CuAl2BiSe2 (I-4m2)

CuAl2BiSe2 was derived from CuAl2AsSe2 (I-4m2; itself a constructed crystal) by replacing As by Bi.

We optimised the atoms and lattice with plane-wave r2SCAN in VASP, keeping the symmetry. We then ran the hybrid HSE06 (VASP) on the result. For comparison we relaxed it with PBEsol (VASP).

Computing times, on virtual CPUs of a shared AMD EPYC server
Method | k-points | One run
r2SCAN (VASP) | 6×6×6 | not given
PBEsol (VASP) | 6×6×6 | not given
mBJ (VASP) | 6×6×6 | not given
TASK (GPAW) | 6×6×6 | 9 min on 2 CPUs
HSE06 (VASP) | 3×3×3 | not given
M05-2X (VASP) | 3×3×3 | not given
One run is the wall time to compute the 6-atom cell from scratch, at fixed geometry with those k-points, plus any analysis of its bands, orbitals and charges, which differs between methods.

Spin-orbit coupling is left out of the properties listed below, though the crystal holds Bi. For the thermal conductivity, force constants were fitted to randomly displaced supercells, with k-meshes of their own, for the phonons' Boltzmann equation with three-phonon, four-phonon and isotope scattering. The crystal is perfect, ordered and at its 0 K volume, and conduction and scattering by electrons are left out. With r2SCAN or PBEsol, half of about 90 measured crystals came within a fifth and nine in ten within a factor of 2, not counting the softest and most anharmonic, for which no value is given. Where a gap was too narrow for Born charges, long-range dipole forces are left out, which in tests changed a value by up to about 10%. A learned potential lacks long-range dipole forces, and is typically 10 to 25% from DFT.

The crystal is tetragonal, I-4m2 (No. 119), with a = 4.143 Å, c = 17.342 Å. Its sites are Al 4e (0, 0, 0.3467); Cu 2a (0, 0, 0); Bi 2c (0, 1/2, 1/4); Se 4f (1/2, 0, 0.0748).

Property | r2SCAN | HSE06 | PBEsol
Band gap (eV) | 0.15 | 0.64 | 0.00
Formation energy (eV/atom) | −0.413 | n/a | −0.282
Volume per atom (Å³) | 24.81 | n/a | 24.57
Mean lattice thermal conductivity at 300 K (W/(m K)) | 7.75 | n/a | 6.36

The r2SCAN gap is so narrow that the bands may be crossed or inverted. M05-2X typically makes a semiconductor's gap 2.1 eV too wide. The hybrid M05-2X in the program VASP disagrees on the band gap, giving 2.84 eV.

At 0 K, r2SCAN finds no imaginary vibration at the zone centre.